Relaxed structures from a DFT study of the aqueous oxidation of the Ge-Si bond of Ge(SiH3)(OH)2-SiH3 (a cluster model of SiGe) by H2SO5; 3 further explicit waters, its parts already together, multistep oxidation

They can include metastable forms and fragments. Learned potentials proposed many of the starting structures.

The reactants' complex (1 Ge, 16 H, 10 O, 1 S and 2 Si atoms, singlet), relaxed in B3LYP-D4 in a continuum of water:
30
pbc="F F F"
O -1.027 -1.494 -0.643
Ge 0.638 -1.361 -1.399
O 1.223 0.293 -0.797
Si 2.143 -2.946 -0.386
Si 0.217 -1.204 -3.761
O -2.382 0.665 -1.313
O -1.458 1.652 -0.822
S -2.092 2.423 0.511
O -0.982 3.323 0.789
O -3.305 3.07 0.066
O -2.308 1.392 1.516
O 1.488 0.32 1.742
O -0.807 -0.835 2.051
O 1.129 2.739 2.454
H -0.98 -1.45 0.34
H 0.533 0.966 -0.95
H 1.791 -4.296 -0.887
H 1.98 -2.881 1.086
H 3.532 -2.6 -0.773
H 1.519 -1.194 -4.471
H -0.587 -2.377 -4.182
H -0.522 0.054 -4.022
H -1.923 -0.192 -1.037
H 0.343 2.999 1.921
H 0.637 -0.179 1.987
H 1.458 0.353 0.712
H -1.082 -1.308 2.852
H -1.405 -0.057 1.961
H 0.86 2.833 3.382
H 1.369 1.292 2.076

The products' complex (1 Ge, 16 H, 10 O, 1 S and 2 Si atoms, singlet), relaxed in B3LYP-D4 in a continuum of water:
30
pbc="F F F"
O 0.099 0.516 -1.649
Ge 1.021 -0.9 -1.022
O -0.158 -2.214 -1.36
Si 3.287 -1.151 -1.754
Si 0.004 -1.245 1.989
O 0.982 -0.646 0.78
O 2.254 1.632 1.401
S 1.171 2.779 1.129
O 1.84 3.987 1.563
O -0.004 2.419 1.927
O 0.888 2.749 -0.311
O -2.433 0.582 -1.13
O -2.534 1.935 1.025
O -2.796 -1.92 -0.738
H 0.41 1.358 -1.225
H 0.238 -3.101 -1.368
H 4.005 0.052 -1.279
H 3.272 -1.244 -3.229
H 3.802 -2.387 -1.125
H 0.073 -2.726 2.003
H -1.398 -0.819 1.789
H 0.528 -0.699 3.26
H 1.852 0.738 1.201
H -1.444 0.565 -1.38
H -3.353 -2.338 -1.413
H -2.679 -0.401 -0.954
H -2.496 1.106 -0.24
H -2.953 1.433 1.741
H -1.867 -2.167 -0.967
H -1.611 2.107 1.335

An intermediate (1 Ge, 16 H, 10 O, 1 S and 2 Si atoms, singlet), relaxed in B3LYP-D4 in a continuum of water:
30
pbc="F F F"
O 0.899 2.424 0.259
Ge 0.33 0.448 -1.134
O 0.715 -0.316 0.515
Si -1.803 1.541 -1.112
Si 2.34 0.986 -2.327
O -0.041 -1.208 -2.031
O -1.222 -1.778 -1.397
S -0.858 -3.238 -0.711
O 0.289 -3.002 0.157
O -0.594 -4.16 -1.794
O -2.112 -3.464 -0.003
O 3.112 1.805 1.715
O -0.877 -0.029 2.369
O -2.888 -1.457 1.774
H 1.71 2.253 0.804
H -0.158 -0.127 1.563
H -2.376 1.455 0.252
H -1.604 2.96 -1.492
H -2.705 0.883 -2.088
H 2.24 2.383 -2.81
H 2.513 0.06 -3.472
H 3.471 0.848 -1.379
H 3.034 2.033 2.655
H 0.739 -1.297 0.42
H 3.153 0.835 1.702
H -3.541 -0.915 1.302
H -0.479 -0.382 3.183
H -1.7 -0.621 2.134
H -2.646 -2.179 1.148
H 1.06 3.26 -0.203
